Relaxed structures: TcTi on amorphous ZrO2

The learned potential PET-MAD made the oxide and the electrode by melting and quenching. DFT then relaxed the atoms toward forces of 0.1 eV/Å.

A periodic stack of oxide and electrode (O84Tc38Ti38Zr42), relaxed in r2SCAN:
202
Lattice="10.5 0 0 0 10.5 0 0 0 25.5066" pbc="T T T"
O 6.861 5.39 0.052
Zr 3.47 2.526 0.26
Zr 1.225 6.058 0.327
Zr 4.266 9.106 0.254
Zr 9.602 9.339 0.638
O 3.359 0.331 0.768
Zr 10.299 2.384 0.859
O 8.308 7.588 0.922
Zr 7.039 1.13 1.072
O 0.752 4.284 1.133
O 5.377 2.668 1.249
O 0.484 7.764 1.221
O 0.416 0.404 1.402
O 8.193 2.87 1.466
O 5.451 8.238 1.661
O 7.97 9.925 1.739
O 4.982 5.468 1.834
Zr 6.966 4.495 2.015
O 2.772 2.556 2.184
O 2.282 6.004 2.214
O 2.947 8.729 2.153
Zr 2.141 0.116 2.493
Zr 7.342 8.006 2.667
Zr 4.116 7.071 2.882
O 6.106 0.894 2.954
O 0.124 2.645 2.992
O 7.829 5.942 3.081
Zr 1.552 4.165 3.198
Zr 1.025 7.574 3.249
Zr 4.688 2.498 3.336
O 9.371 7.972 3.527
O 6.308 3.68 3.706
O 0.27 5.667 3.767
O 0.923 9.589 3.762
O 3.35 0.814 4.004
O 5.696 7.315 4.041
O 8.849 0.691 4.054
O 3.457 4.079 4.187
O 2.763 7.302 4.409
O 7.425 9.098 4.531
Zr 6.907 0.619 4.819
Zr 9.855 2.325 4.889
Zr 9.134 6.256 4.888
Zr 9.594 9.485 5.073
O 5.245 1.99 5.33
O 1.128 3.494 5.3
O 9.071 4.22 5.413
O 0.311 7.653 5.529
Zr 3.762 0.488 5.972
O 7.944 2.006 5.959
Zr 6.208 7.917 5.998
O 5.512 9.978 6.046
O 10.42 0.749 6.069
O 7.23 6.01 6.059
Zr 3.144 3.883 6.179
Zr 6.971 3.844 6.305
Zr 2.304 7.677 6.408
O 2.24 9.751 6.406
O 4.331 7.511 6.62
O 2.117 5.487 6.828
O 2.876 1.991 6.978
O 4.988 4.386 6.965
Ti 0.043 4.508 6.954
Ti 1.119 0.569 7.626
Ti 8.731 1.114 7.647
Tc 10.181 7.4 7.566
Tc 8.312 8.982 7.779
Ti 8.034 6.298 7.891
Ti 6.085 10.228 8.027
Tc 4.162 7.971 8.631
Tc 0.179 2.939 8.838
Tc 8.155 3.885 8.823
Ti 2.15 5.376 8.832
Ti 5.477 4.713 8.862
Ti 3.259 2.16 8.965
Tc 6.148 1.955 9.27
Ti 1.682 8.325 9.518
Tc 10.299 10.285 9.479
Tc 10.399 5.697 9.582
Tc 4.232 10.137 9.73
Ti 9.018 8.147 10.1
Ti 6.16 7.938 10.228
Tc 7.341 10.367 10.307
Tc 1.859 0.722 10.542
Ti 9.098 1.807 10.451
Ti 7.978 5.694 10.645
Tc 3.977 6.555 10.592
Tc 4.08 3.838 10.797
Ti 1.584 3.292 11.044
Ti 6.757 3.237 11.129
Ti 1.659 6.07 11.463
Ti 4.516 1.378 11.558
Tc 9.547 3.88 11.619
Tc 3.329 8.787 11.626
Tc 0.33 8.297 11.761
Tc 5.859 5.571 12.05
Ti 9.067 10.252 12.202
Tc 7.709 7.909 12.388
Ti 6.077 9.919 12.659
Tc 0.108 1.842 12.907
Ti 9.768 6.054 12.865
Ti 1.397 10.216 12.996
Tc 7.608 1.754 13.073
Tc 2.977 2.2 13.172
Tc 3.474 5.047 13.151
Ti 4.817 7.456 13.275
Tc 7.728 4.75 13.481
Ti 5.498 3.352 13.581
Tc 1.228 4.285 13.716
Ti 1.785 7.236 13.938
Tc 3.395 9.744 14.134
Ti 9.731 8.551 14.199
Ti 9.544 3.451 14.543
Tc 7.584 10.118 14.767
Ti 7.411 7.254 14.878
Tc 9.836 0.634 15.12
Ti 4.839 1.252 15.064
Ti 1.592 1.726 15.203
Tc 5.669 5.255 15.169
Tc 10.132 6.339 15.414
Tc 3.595 7.199 15.511
Tc 5.427 9.361 15.496
Tc 7.45 2.526 15.572
Tc 1.144 9.123 15.613
Ti 3.313 4.433 15.69
Tc 0.931 4.181 16.333
Ti 8.165 4.949 16.599
Ti 3.184 9.779 16.929
Ti 1.684 6.847 16.987
Ti 5.5 6.822 16.952
Ti 5.591 3.128 17.052
Ti 9.297 8.3 17.13
Tc 10.18 2.511 17.254
Ti 8.077 0.696 17.379
Tc 6.986 8.959 17.446
Tc 0.777 0.193 17.636
Tc 5.017 0.637 17.639
Ti 2.693 2.185 17.718
O 8.363 5.117 18.576
O 5.381 6.151 18.696
O 6.178 3.433 18.835
Zr 10.423 5.403 18.983
O 1.578 6.715 19.024
O 9.484 7.432 18.952
O 8.129 1.255 19.262
O 10.244 3.233 19.355
O 6.893 8.805 19.491
O 2.675 2.341 19.645
Zr 7.163 6.769 19.595
Zr 8.085 3.274 19.745
O 0.888 0.254 19.849
O 5.068 0.827 19.785
Zr 3.71 6.718 19.807
Zr 0.492 8.643 19.752
Zr 3.077 0.09 19.889
Zr 4.752 2.893 20.119
O 2.827 8.657 20.087
O 3.648 4.799 20.517
Zr 7.245 10.458 20.544
O 9.152 9.475 20.733
O 7.123 4.934 20.781
O 5.456 7.216 20.802
Zr 0.8 2.126 20.903
O 10.333 5.575 21.038
O 6.666 2.345 21.234
O 9.34 3.044 21.73
O 2.501 0.883 21.785
O 0.687 8.308 21.895
O 5.595 9.999 22.001
O 3.312 6.905 22.079
O 1.538 3.573 22.169
O 4.639 3.168 22.273
Zr 6.604 4.238 22.541
O 7.939 0.347 22.575
Zr 3.243 4.732 22.554
O 7.387 7.689 22.627
Zr 5.441 8.028 22.592
O 0.1 0.919 22.694
Zr 9.662 9.529 22.664
Zr 10.284 4.863 22.88
Zr 5.668 1.143 23.212
O 5.231 5.576 23.207
O 8.248 5.155 23.257
Zr 2.022 7.812 23.332
Zr 8.876 2.002 23.476
Zr 2.056 0.566 23.712
O 1.664 5.733 23.661
O 3.485 9.257 23.713
O 6.941 2.604 23.915
O 3.898 1.513 24.047
O 0.882 9.421 24.244
O 8.833 8.858 24.367
O 9.951 3.356 24.454
O 10.056 6.379 24.524
Zr 8.02 6.888 24.492
O 5.634 7.725 24.651
O 3.574 4.353 24.856
O 5.92 0.179 25.1
O 1.568 1.995 25.095
O 8.96 0.964 25.329
Zr 4.9 5.881 25.321
O 3.097 7.185 25.331

A periodic stack of oxide and electrode (O84Tc38Ti38Zr42), relaxed in r2SCAN:
202
Lattice="10.5 0 0 0 10.5 0 0 0 25.5995" pbc="T T T"
O 2.937 8.469 0.066
O 7.777 9.74 0.142
Zr 6.93 1.241 0.213
Zr 7.084 5.334 0.174
Zr 3.511 10.396 0.155
Zr 2.031 3.528 0.535
Zr 9.449 8.969 0.948
O 3.337 1.81 0.964
O 7.231 3.232 1.052
O 0.379 7.261 1.203
Zr 9.329 3.195 1.301
O 0.896 9.818 1.251
O 3.042 6.28 1.403
O 0.409 4.64 1.478
O 0.588 2.187 1.759
O 8.502 5.105 1.899
O 5.853 5.298 1.86
O 6.078 1.138 2.034
Zr 2.191 8.156 2.013
O 3.71 9.817 2.151
O 9.045 0.197 2.427
O 8.942 7.852 2.702
Zr 4.149 2.022 2.846
O 3.011 3.856 2.779
Zr 10.13 6.089 2.828
Zr 0.621 0.54 2.861
Zr 4.173 5.586 2.946
O 6.565 9.204 3.224
Zr 7.138 4.498 3.318
O 8.456 2.715 3.496
O 3.615 7.616 3.582
Zr 7.377 0.626 3.671
O 2.491 1.143 3.653
O 1.422 6.323 3.723
O 1.343 9.086 3.691
O 5.459 3.433 3.788
Zr 4.664 9.366 3.933
O 6.109 6.181 4.175
O 8.603 5.815 4.338
O 5.184 0.864 4.361
Zr 7.664 7.839 4.376
O 10.49 4.088 4.738
O 0.22 1.07 4.892
Zr 1.972 4.328 5.013
O 3.67 5.467 4.967
O 8.26 9.732 5.056
Zr 1.884 7.83 5.258
O 3.246 2.741 5.449
O 10.263 7.72 5.441
Zr 9.36 2.519 5.508
O 3.375 9.616 5.497
O 7.308 1.772 5.597
O 5.736 8.318 5.568
Zr 2.171 0.791 5.724
Zr 5.286 2.526 5.927
Zr 5.148 6.302 6.054
Zr 9.654 5.823 6.314
O 1.288 5.879 6.274
O 8.026 7.292 6.429
O 5.741 4.409 6.509
Zr 9.582 9.299 6.625
O 1.174 9.498 6.626
O 8.63 4.01 6.693
O 3.502 7.472 6.799
O 9.255 0.897 7.058
Ti 4.902 9.023 7.318
Ti 7.301 0.933 7.588
Tc 2.554 2.81 7.595
Tc 4.405 0.733 7.931
Tc 1.286 5.487 8.277
Ti 7.703 7.476 8.28
Tc 4.942 4.589 8.463
Ti 1.695 9.374 8.537
Ti 8.12 4.07 8.582
Ti 3.451 6.65 8.569
Ti 9.966 0.984 8.884
Ti 5.347 2.268 9.347
Tc 0.082 3.644 9.294
Tc 2.013 1.327 9.404
Tc 9.659 6.364 9.422
Tc 6.892 9.998 9.439
Tc 9.882 8.899 9.496
Tc 6.63 5.664 9.804
Tc 5.283 7.733 9.803
Ti 2.682 3.882 9.854
Ti 4.108 10.04 10.125
Tc 8.079 2.114 10.161
Tc 1.823 7.465 10.36
Ti 8.087 7.346 11.126
Ti 4.098 5.798 11.349
Ti 0.569 5.244 11.421
Ti 1.532 10.283 11.443
Ti 8.743 10.469 11.393
Tc 3.424 1.933 11.525
Ti 0.282 2.426 11.468
Tc 8.584 4.612 11.463
Ti 6.055 3.82 11.558
Tc 6.061 1.169 11.666
Ti 6.239 9.16 11.783
Ti 10.415 8.157 12.034
Tc 3.945 8.079 12.212
Tc 6.37 6.482 12.692
Tc 2.712 3.976 12.789
Ti 8.167 2.397 13.01
Ti 3.985 10.477 13.026
Ti 2.132 6.835 13.109
Tc 10.111 0.612 13.397
Tc 10.149 3.621 13.849
Ti 9.059 5.906 13.768
Ti 4.797 2.719 13.867
Ti 8.203 8.63 13.876
Tc 6.961 0.316 14.001
Ti 1.849 1.855 13.984
Tc 6.948 4.409 14.039
Tc 4.379 5.567 14.144
Tc 1.543 9.757 14.154
Tc 5.605 8.52 14.378
Tc 0.347 7.603 14.595
Ti 1.536 4.878 15.018
Tc 3.233 8.039 15.082
Tc 4.528 0.356 15.434
Tc 6.347 2.169 15.707
Ti 6.566 6.8 15.657
Tc 8.841 1.907 15.761
Ti 9.928 10.158 15.87
Tc 3.378 3.084 15.989
Tc 9.028 7.579 16.147
Tc 0.586 2.666 16.339
Ti 8.387 4.37 16.26
Ti 2.183 0.456 16.468
Ti 5.296 4.422 16.496
Tc 3.195 6.124 16.622
Ti 7.32 9.748 16.602
Tc 0.193 5.874 16.809
Ti 4.343 9.016 17.02
Ti 1.403 8.309 17.051
Ti 4.535 1.598 17.942
Tc 7.308 2.804 17.855
Ti 2.018 4.22 17.901
Ti 9.679 1.617 18.381
O 7.55 9.389 18.453
Tc 2.204 1.9 18.561
O 4.625 10.06 18.632
O 0.699 5.359 18.855
Zr 9.576 8.876 18.939
Zr 9.209 4.946 19.08
O 1.287 8.566 19.089
O 5.536 2.726 19.296
O 8.722 2.907 19.524
Zr 2.332 6.728 19.518
O 9.085 6.991 19.606
O 9.663 0.256 19.8
Zr 6.12 9.619 19.935
Zr 2.789 10.068 20.057
O 3.852 7.791 20.387
O 2.78 4.938 20.541
O 7.096 0.742 20.564
Zr 3.834 3.203 20.584
O 2.329 1.593 20.696
O 6.615 7.831 20.663
Zr 6.95 3.142 20.881
O 8.054 4.969 20.88
O 4.523 10.297 21.16
O 1.25 6.894 21.309
O 5.445 4.57 21.446
Zr 8.401 6.845 21.589
O 9.353 8.8 21.614
Zr 8.687 0.317 21.769
Zr 5.099 6.989 21.875
O 1.73 9.867 21.868
O 5.249 2.2 21.982
O 0.424 3.687 22.336
O 8.154 2.349 22.378
Zr 1.76 5.224 22.496
O 2.976 3.318 22.596
Zr 1.764 1.556 22.737
Zr 0.64 8.394 22.698
O 10.29 0.981 22.841
Zr 5.208 0.329 23.01
O 9.885 6.369 22.957
O 6.98 7.007 22.987
O 7.151 10.065 23.045
O 3.871 5.768 23.089
O 4.903 8.492 23.167
Zr 4.904 3.726 23.555
Zr 9.628 2.899 23.68
O 3.239 0.595 23.798
O 1.773 7.11 23.799
O 6.604 4.534 24.069
O 5.69 1.944 24.418
Zr 6.671 8.378 24.52
O 1.134 2.421 24.623
O 10.21 8.534 24.557
O 1.524 5.028 24.713
Zr 10.357 6.329 24.945
O 9.231 4.464 25.018
Zr 3.46 6.52 24.993
O 5.37 10.075 25.153
O 3.863 4.273 25.296
O 5.519 6.891 25.346
O 8.899 1.833 25.36
O 8.262 7.064 25.521

A periodic stack of oxide and electrode (O84Tc38Ti38Zr42), relaxed in r2SCAN:
202
Lattice="10.5 0 0 0 10.5 0 0 0 25.4529" pbc="T T T"
Zr 7.365 9.562 0.197
O 2.831 2.091 0.294
Zr 4.064 4.002 0.392
Zr 7.44 2.312 0.53
O 9.33 3.205 0.539
O 5.58 5.428 0.466
O 1.151 7.99 0.773
O 2.642 5.377 0.876
O 9.442 9.166 0.894
O 5.448 2.541 0.969
O 0.686 0.669 1.135
O 5.717 10.46 1.198
O 8.05 5.714 1.258
O 8.148 0.691 1.527
O 0.117 5.66 1.57
O 3.158 10.246 1.611
O 1.051 3.241 1.93
O 7.417 8.205 1.941
Zr 9.365 7.311 1.978
O 4.648 7.976 2
Zr 6.069 6.652 2.128
Zr 2.364 1.627 2.434
O 7.417 3.33 2.542
O 3.65 3.554 2.537
Zr 9.373 4.116 2.459
Zr 1.957 8.822 2.49
Zr 9.681 0.194 2.667
Zr 2.002 4.937 2.865
Zr 5.098 9.737 3.013
O 2.064 6.962 3.224
Zr 5.592 2.548 3.252
O 10.408 8.594 3.296
O 9.743 2.128 3.47
O 1.345 0.153 3.552
O 4.018 1.048 3.558
O 8.848 6.064 3.577
O 6.448 0.824 3.8
O 5.792 6.078 3.953
O 0.261 4.477 4.115
O 3.395 9.034 4.089
O 6.274 8.782 4.409
O 8.871 10.237 4.466
O 2.162 2.374 4.646
O 2.857 5.203 4.776
O 5.277 3.134 5.104
Zr 0.169 2.488 5.246
Zr 2.723 7.291 5.184
Zr 2.783 0.29 5.391
Zr 9.511 5.697 5.456
Zr 7.073 10.364 5.536
Zr 6.407 7.125 5.63
Zr 10.164 9.055 5.574
O 0.61 6.939 5.84
O 8.564 7.734 5.868
O 1.774 9.027 5.939
Zr 3.392 3.693 6.059
O 9.243 3.689 6.079
O 7.508 5.41 6.086
O 0.482 0.694 6.193
O 4.475 7.598 6.26
O 4.798 10.433 6.263
O 7.285 1.638 6.547
Zr 6.701 3.569 6.641
O 4.926 4.937 6.739
O 1.391 3.577 6.946
O 8.742 10.051 7.013
Tc 3.963 1.132 7.805
Ti 4.103 6.396 7.795
Ti 1.154 7.126 7.795
Ti 5.106 9.153 7.835
Ti 10.373 0.134 8.137
Tc 10.021 3.973 8.06
Tc 7.854 5.775 8.142
Ti 8.216 8.425 8.081
Ti 1.738 2.229 8.342
Ti 7.799 0.97 8.356
Tc 4.845 3.995 8.661
Tc 1.904 4.928 8.71
Tc 2.38 9.981 8.77
Tc 5.989 6.874 9.28
Tc 5.786 1.728 9.508
Tc 0.114 8.453 9.512
Ti 9.982 5.861 9.681
Tc 2.991 7.657 9.669
Tc 9.648 2.364 9.784
Ti 7.235 4.231 9.844
Tc 6.621 9.694 9.973
Tc 3.251 2.691 10.154
Ti 3.921 0.085 10.51
Tc 1.059 0.707 10.6
Ti 3.894 5.341 10.575
Ti 9.126 9.831 10.689
Tc 7.981 7.188 10.784
Ti 1.117 3.629 11.143
Ti 5.043 8.084 11.208
Ti 7.686 1.723 11.257
Tc 1.366 6.239 11.41
Ti 1.785 8.843 11.613
Ti 5.123 3.09 11.668
Ti 9.146 4.507 12.09
Tc 6.279 5.869 12.104
Tc 5.767 0.553 12.316
Tc 2.633 1.28 12.432
Tc 9.882 7.549 12.368
Tc 9.718 2.002 12.62
Ti 7.202 8.952 12.747
Tc 2.882 4.05 12.932
Ti 3.259 6.698 13.021
Tc 7.072 3.376 13.219
Ti 10.421 10.176 13.184
Ti 4.107 9.558 13.331
Tc 8.405 6.197 13.725
Tc 0.791 5.273 14.034
Tc 5.671 7.345 14.05
Ti 0.985 2.412 14.128
Ti 4.999 4.594 14.109
Ti 4.619 1.845 14.235
Ti 7.684 0.845 14.303
Ti 0.838 7.799 14.542
Ti 9.024 3.631 14.905
Ti 2.226 0.162 15.055
Ti 8.255 8.332 15.185
Tc 5.662 10.053 15.308
Tc 10.089 0.085 15.505
Tc 3.458 5.939 15.518
Tc 2.713 3.401 15.731
Ti 6.956 5.406 15.718
Ti 3.661 8.354 15.845
Tc 6.836 2.449 16.055
Tc 9.489 6.049 16.222
Tc 0.468 3.658 16.572
Tc 5.878 7.634 16.67
Tc 4.91 3.732 16.765
Ti 1.47 6.153 16.808
Tc 9.057 1.713 16.947
Ti 4.33 1.402 16.972
Ti 10.08 8.645 17.28
Tc 1.928 9.528 17.262
Ti 7.375 10.226 17.289
Ti 1.205 1.453 17.553
Tc 7.789 7.151 17.742
Ti 8.862 4.099 17.891
Zr 4.11 6.24 18.386
O 2.078 6.314 18.648
O 4.709 4.344 18.763
Zr 4.733 9.495 18.822
O 4.445 1.273 18.882
O 7.343 4.29 19.027
O 10.043 8.299 19.235
O 2.709 9.771 19.168
O 6.777 10.004 19.186
Zr 5.887 2.901 19.469
O 1.365 1.428 19.562
O 9.747 4.654 19.766
O 4.634 7.649 19.797
Zr 0.477 6.441 19.895
O 7.137 6.834 19.917
Zr 8.135 8.778 20.04
Zr 0.846 9.739 20.074
Zr 0.523 3.121 20.495
Zr 3.204 1.156 20.735
Zr 8.026 5.179 20.771
O 4.628 10.217 20.944
O 1.466 7.91 20.961
O 4.644 2.583 21.117
O 1.345 4.995 21.079
O 9.485 10.08 21.155
O 6.852 3.646 21.332
O 9.371 6.848 21.311
Zr 5.524 6.948 21.512
O 4.3 5.441 21.571
O 9.632 2.515 21.704
O 2.132 2.698 21.734
O 1.978 10.285 21.754
O 7.142 8.623 21.933
O 6.998 1.091 22.009
Zr 2.755 4.567 22.533
O 7.208 6.02 22.632
O 4.406 8.202 22.569
Zr 5.733 10.019 22.567
Zr 8.917 0.881 22.661
Zr 2.393 8.431 22.723
Zr 5.812 2.747 22.834
Zr 8.901 7.64 23.146
O 4.646 1.116 23.445
O 2.437 6.406 23.512
O 0.49 8.048 23.683
O 4.258 3.813 23.815
O 9.009 9.582 23.854
O 0.039 1.153 24.072
O 7.092 3.605 24.278
O 1.331 4.161 24.266
O 9.524 6.019 24.346
O 2.489 9.707 24.415
O 7.466 0.941 24.495
O 5.549 9.432 24.492
O 7.484 7.636 24.711
Zr 7.436 5.559 24.798
Zr 1.054 6.201 25.019
Zr 0.366 9.746 24.965
Zr 4.123 0.213 25.279
Zr 0.729 2.585 25.347

A periodic stack of oxide and electrode (O84Tc38Ti38Zr42), relaxed in r2SCAN:
202
Lattice="10.5 0 0 0 10.5 0 0 0 25.089" pbc="T T T"
Zr 7.495 5.654 0.138
O 8.663 2.729 0.183
Zr 6.758 1.863 0.275
Zr 4.139 4.833 0.438
Zr 1.461 7.712 0.507
Zr 3.986 10.198 0.462
O 8.028 0.183 0.664
O 2.405 5.85 0.683
O 8.179 7.471 1.222
O 0.306 3.935 1.287
O 3.168 8.426 1.325
O 5.098 1.296 1.51
O 10.371 1.267 1.501
O 0.16 9.16 1.487
O 2.673 0.64 1.699
O 3.167 3.663 1.735
O 5.494 5.889 1.722
O 5.605 9.162 1.701
O 8.121 4.688 1.876
O 0.498 6.721 2.199
O 7.399 1.955 2.405
Zr 9.268 2.852 2.38
Zr 1.6 4.97 2.521
Zr 0.912 0.183 2.815
Zr 9.366 7.86 2.793
Zr 6.68 0.069 2.995
Zr 3.705 2.096 2.952
Zr 4.453 7.771 3.008
Zr 6.701 5.042 3.24
O 8.423 9.589 3.241
O 3.148 6.193 3.295
O 5.228 3.619 3.647
O 10.464 4.059 3.841
O 10.038 1.472 3.917
O 8.168 6.55 3.943
O 2.177 1.273 4.081
O 5.003 0.961 4.162
O 2.508 3.779 4.199
O 5.852 8.882 4.29
O 0.329 9.255 4.261
O 5.496 6.335 4.434
O 3.222 8.808 4.376
O 7.764 3.725 4.479
O 7.407 0.715 4.9
Zr 3.919 5.052 4.99
Zr 0.962 2.644 5.16
Zr 6.315 2.389 5.265
Zr 9.271 10.458 5.336
Zr 9.27 5.032 5.386
O 0.327 6.47 5.48
Zr 6.983 7.495 5.656
Zr 1.542 8.188 5.677
Zr 4.518 9.802 5.723
O 8.611 8.601 5.811
O 2.854 6.471 6.009
O 4.87 3.622 6.135
O 0.42 0.974 6.231
O 7.636 5.749 6.381
O 5.261 0.953 6.732
O 1.564 3.662 6.878
O 5.481 8.289 6.889
Ti 1.175 5.703 7.18
Ti 3.858 7.014 7.616
Tc 10.019 3.819 7.682
Tc 9.411 8.387 7.737
Ti 0.819 0.351 7.942
Tc 8.607 1.84 7.87
Ti 4.921 4.25 7.924
Tc 3.62 1.111 8.147
Ti 8.306 5.833 8.216
Tc 2.82 9.38 8.223
Ti 6.337 1.055 8.321
Ti 2.108 3.306 8.73
Ti 6.541 8.086 8.687
Tc 1.213 7.562 8.775
Tc 8.834 10.145 9.049
Tc 7.393 3.585 9.061
Tc 3.065 5.486 9.569
Tc 5.736 5.663 9.666
Tc 4.898 2.681 9.907
Ti 0.265 5.411 9.879
Ti 10.043 2.118 10.097
Ti 4.571 10.488 10.254
Ti 0.833 9.417 10.399
Tc 9.332 7.722 10.545
Ti 3.819 7.802 10.484
Tc 6.883 9.474 10.699
Ti 2.312 1.413 10.784
Tc 8.612 4.686 10.848
Ti 7.196 1.564 10.927
Ti 7.016 6.834 11.296
Ti 3.439 3.874 11.533
Tc 1.651 6.87 11.62
Tc 0.909 3.657 11.737
Ti 6.341 4.053 11.849
Tc 9.085 10.274 11.755
Tc 2.851 9.835 12.224
Tc 4.385 6.071 12.336
Tc 8.858 2.517 12.411
Tc 4.874 1.678 12.454
Tc 0.613 0.904 12.598
Ti 5.401 8.922 12.595
Ti 10.096 5.992 12.701
Tc 8.063 8.266 13.117
Ti 0.29 8.612 13.084
Tc 6.81 0.284 13.535
Ti 2.62 2.045 13.743
Tc 2.062 4.979 13.704
Tc 8.097 5.088 13.71
Ti 3.113 7.8 13.785
Ti 4.59 4.081 14.1
Ti 6.082 6.531 14.13
Ti 9.358 0.346 14.296
Ti 10.468 3.076 14.266
Ti 7.238 2.514 14.402
Tc 4.075 10.3 14.572
Tc 1.695 10.002 14.858
Tc 0.938 7.244 15.124
Tc 5.863 8.682 15.239
Ti 8.631 7.599 15.293
Tc 4.965 1.985 15.424
Tc 9.876 5.037 15.457
Tc 3.933 6.13 15.685
Tc 2.249 3.681 15.836
Tc 6.875 4.64 15.893
Tc 0.367 1.191 16.12
Tc 8.051 10.259 16.136
Ti 2.948 1.18 16.804
Ti 3.461 8.355 16.791
Ti 5.794 0.027 16.891
Ti 10.475 9.298 16.88
Ti 4.596 4.04 17.039
Ti 8.441 3.008 17.1
Ti 1.51 6.113 17.111
Ti 6.047 6.825 17.099
Tc 0.411 3.307 17.339
Ti 9.016 5.963 17.493
O 2.436 7.457 18.438
O 4.955 7.927 18.542
O 0.073 6.468 18.697
O 7.447 6.482 18.655
O 2.904 1.122 18.783
O 0.412 9.422 18.765
O 6.192 10.221 18.804
Zr 8.139 0.434 18.86
O 7.683 2.512 18.862
O 4.691 4.007 19.053
Zr 3.95 6.179 19.22
O 1.023 2.846 19.27
Zr 6.823 4.481 19.29
Zr 4.199 10.071 19.557
Zr 0.948 0.73 19.695
Zr 0.18 4.651 19.749
Zr 6.766 8.091 19.738
O 8.458 9.136 19.907
Zr 3.163 2.893 19.969
Zr 1.02 7.875 20.024
O 2.327 4.936 20.196
O 9.573 1.133 20.353
O 8.717 4.676 20.384
O 2.363 9.698 20.531
O 5.53 6.231 20.635
O 4.539 1.114 20.845
O 5.319 8.936 21.047
O 6.536 3.421 21.128
O 2.758 7.325 21.153
O 7.231 0.429 21.265
O 1.88 1.776 21.318
O 0.28 6.142 21.368
Zr 8.164 2.209 21.598
O 7.814 7.345 21.572
O 0.263 8.95 21.66
O 3.698 3.653 21.845
Zr 8.778 9.513 22.03
Zr 8.889 5.698 22.185
Zr 2.446 5.629 22.313
Zr 5.5 0.102 22.464
O 9.28 3.595 22.595
Zr 5.711 7.27 22.599
Zr 2.344 9.016 22.659
Zr 5.531 3.858 22.857
O 9.131 0.755 23.036
O 6.957 5.374 23.023
O 6.893 9.092 23.004
O 6.536 2.046 23.222
Zr 2.491 2.289 23.166
O 1.467 4.211 23.337
O 4.255 8.656 23.325
O 4.302 5.703 23.373
O 3.454 0.484 23.481
O 1.811 7.208 23.576
O 9.16 8.9 24.093
O 0.803 1.824 24.177
O 4.015 3.143 24.288
O 9.316 5.598 24.26
Zr 10.284 3.636 24.432
O 1.448 9.582 24.433
O 5.785 0.07 24.583
O 6.283 7.181 24.587
Zr 10.084 0.173 24.837
Zr 7.278 8.945 25.042
O 6.17 4.007 25.075
